Relaxed structures: Ca(111) on TaC(001) (rock salt structure)

The metal film is strained to fit the substrate, and the learned potential PET-MAD placed it. DFT then relaxed the substrate's upper half and the film's two nearest planes, with the rest of the film rigid.

The strained film alone (48 Ca atoms), relaxed in r2SCAN+rVV10:
48
Lattice="3.1496 12.5986 0 -12.5986 -3.1496 0 0 0 30.1166" pbc="T T F"
Ca -4.458 -0.683 14.943
Ca -8.162 0.349 14.938
Ca -5.539 2.967 14.945
Ca -9.223 4.028 14.938
Ca 0.777 4.536 14.909
Ca -2.908 5.609 14.948
Ca -6.594 6.664 14.942
Ca -0.268 8.248 14.921
Ca 2.384 10.866 14.947
Ca -10.745 -2.274 15.012
Ca -1.832 1.938 14.953
Ca -3.923 9.303 14.976
Ca -9.652 1.871 18.138
Ca -0.704 6.07 18.135
Ca 1.917 8.717 18.137
Ca -8.578 -1.795 18.184
Ca -2.306 -0.196 18.175
Ca -5.98 0.819 18.154
Ca 0.344 2.369 18.151
Ca -3.355 3.465 18.163
Ca -7.016 4.498 18.154
Ca -4.382 7.155 18.153
Ca -8.052 8.168 18.201
Ca -1.747 9.751 18.171
Ca -6.436 -1.286 21.426
Ca -10.11 -0.236 21.426
Ca -0.136 0.289 21.426
Ca -3.811 1.339 21.426
Ca -7.485 2.389 21.426
Ca -1.186 3.963 21.426
Ca -4.861 5.013 21.426
Ca -8.535 6.063 21.426
Ca 1.439 6.588 21.426
Ca -2.236 7.638 21.426
Ca -5.91 8.688 21.426
Ca 0.389 10.263 21.426
Ca -10.635 -2.336 24.629
Ca -4.336 -0.761 24.629
Ca -8.01 0.289 24.629
Ca -1.711 1.863 24.629
Ca -5.386 2.913 24.629
Ca -9.06 3.963 24.629
Ca 0.914 4.488 24.629
Ca -2.761 5.538 24.629
Ca -6.436 6.588 24.629
Ca -0.136 8.163 24.629
Ca -3.811 9.213 24.629
Ca 2.489 10.787 24.629

The substrate's slab alone (60 C and 60 Ta atoms), relaxed in r2SCAN+rVV10:
120
Lattice="3.1496 12.5986 0 -12.5986 -3.1496 0 0 0 30.1166" pbc="T T F"
C -11.025 -1.576 5.5
C -7.875 -1.576 5.5
C -11.025 1.574 5.5
C -7.875 1.574 5.5
C -4.726 1.574 5.5
C -1.576 1.574 5.5
C -7.875 4.723 5.5
C -4.726 4.723 5.5
C -1.576 4.723 5.5
C -7.875 7.873 5.5
C -4.726 7.873 5.5
C -1.576 7.873 5.5
C 1.574 7.873 5.5
C -1.576 11.023 5.5
C 1.574 11.023 5.5
Ta -9.45 -0.001 5.703
Ta -6.3 -0.001 5.703
Ta -3.15 -0.001 5.703
Ta -0.001 -0.001 5.703
Ta -9.45 3.149 5.703
Ta -6.3 3.149 5.703
Ta -3.15 3.149 5.703
Ta -0.001 3.149 5.703
Ta -9.45 6.298 5.703
Ta -6.3 6.298 5.703
Ta -3.15 6.298 5.703
Ta -0.001 6.298 5.703
Ta -6.3 9.448 5.703
Ta -3.15 9.448 5.703
Ta -0.001 9.448 5.703
Ta -11.024 -1.575 7.799
Ta -7.874 -1.575 7.799
C -9.449 0 7.799
C -6.299 0 7.799
C -3.15 0 7.799
C 0 0 7.799
Ta -11.024 1.575 7.799
Ta -7.874 1.575 7.799
Ta -4.724 1.575 7.799
Ta -1.575 1.575 7.799
C -9.449 3.15 7.799
C -6.299 3.15 7.799
C -3.15 3.15 7.799
C 0 3.15 7.799
Ta -7.874 4.724 7.799
Ta -4.725 4.724 7.799
Ta -1.575 4.724 7.799
C -9.449 6.299 7.799
C -6.299 6.299 7.799
C -3.15 6.299 7.799
C 0 6.299 7.799
Ta -7.874 7.874 7.799
Ta -4.725 7.874 7.799
Ta -1.575 7.874 7.799
Ta 1.575 7.874 7.799
C -6.299 9.449 7.799
C -3.15 9.449 7.799
C 0 9.449 7.799
Ta -1.575 11.024 7.799
Ta 1.575 11.024 7.799
Ta -9.449 0.001 9.935
Ta -6.3 0.001 9.935
Ta -3.15 0.001 9.935
Ta 0 0.001 9.935
Ta -9.449 3.15 9.935
Ta -6.3 3.15 9.935
Ta -3.15 3.15 9.935
Ta 0 3.15 9.935
Ta -9.449 6.3 9.935
Ta -6.3 6.3 9.935
Ta -3.15 6.3 9.935
Ta 0 6.3 9.935
Ta -6.3 9.45 9.935
Ta -3.15 9.45 9.935
Ta 0 9.45 9.935
C -11.024 -1.574 10.062
C -7.874 -1.574 10.062
C -11.024 1.576 10.062
C -7.874 1.575 10.062
C -4.725 1.575 10.062
C -1.575 1.575 10.062
C -7.874 4.725 10.062
C -4.725 4.725 10.062
C -1.575 4.725 10.062
C -7.874 7.875 10.062
C -4.725 7.875 10.062
C -1.575 7.875 10.062
C 1.575 7.875 10.062
C -1.575 11.024 10.062
C 1.575 11.024 10.062
Ta -11.024 -1.574 12.107
Ta -7.874 -1.574 12.107
Ta -11.024 1.576 12.107
Ta -7.874 1.575 12.107
Ta -4.725 1.575 12.107
Ta -1.575 1.576 12.107
Ta -7.874 4.725 12.107
Ta -4.725 4.725 12.107
Ta -1.575 4.725 12.107
Ta -7.874 7.875 12.107
Ta -4.725 7.875 12.107
Ta -1.575 7.875 12.107
Ta 1.575 7.875 12.107
Ta -1.575 11.024 12.107
Ta 1.575 11.024 12.107
C -9.449 0.001 12.296
C -6.3 0.001 12.296
C -3.15 0.001 12.296
C 0 0.001 12.296
C -9.449 3.15 12.296
C -6.3 3.15 12.296
C -3.15 3.15 12.296
C 0 3.15 12.296
C -9.449 6.3 12.296
C -6.3 6.3 12.296
C -3.15 6.3 12.296
C 0 6.3 12.296
C -6.3 9.45 12.296
C -3.15 9.45 12.296
C 0 9.45 12.296

The strained film alone (48 Ca atoms), relaxed in r2SCAN+rVV10:
48
Lattice="3.1496 12.5986 0 -12.5986 -3.1496 0 0 0 30.1166" pbc="T T F"
Ca -10.706 -2.029 14.559
Ca -4.407 -0.454 14.559
Ca -8.081 0.596 14.559
Ca -1.782 2.171 14.559
Ca -5.457 3.22 14.559
Ca -9.131 4.27 14.559
Ca 0.843 4.795 14.559
Ca -2.832 5.845 14.559
Ca -6.507 6.895 14.559
Ca -0.207 8.47 14.559
Ca -3.882 9.52 14.559
Ca 2.417 11.095 14.559
Ca -8.524 -1.588 17.742
Ca -2.225 -0.013 17.742
Ca -5.899 1.037 17.742
Ca -9.574 2.087 17.742
Ca 0.4 2.612 17.742
Ca -3.274 3.662 17.742
Ca -6.949 4.712 17.742
Ca -0.65 6.286 17.742
Ca -4.324 7.336 17.742
Ca -7.999 8.386 17.742
Ca 1.975 8.911 17.742
Ca -1.7 9.961 17.742
Ca -6.378 -1.111 20.982
Ca -10.053 -0.061 20.982
Ca -0.079 0.464 20.982
Ca -3.754 1.514 20.982
Ca -7.428 2.564 20.982
Ca -1.129 4.139 20.982
Ca -4.804 5.189 20.982
Ca -8.478 6.238 20.982
Ca 1.496 6.763 20.982
Ca -2.179 7.813 20.982
Ca -5.854 8.863 20.982
Ca 0.446 10.438 20.982
Ca -10.578 -2.161 24.186
Ca -4.279 -0.586 24.186
Ca -7.953 0.464 24.186
Ca -1.654 2.039 24.186
Ca -5.329 3.089 24.186
Ca -9.003 4.139 24.186
Ca 0.971 4.664 24.186
Ca -2.704 5.713 24.186
Ca -6.378 6.763 24.186
Ca -0.079 8.338 24.186
Ca -3.754 9.388 24.186
Ca 2.546 10.963 24.186
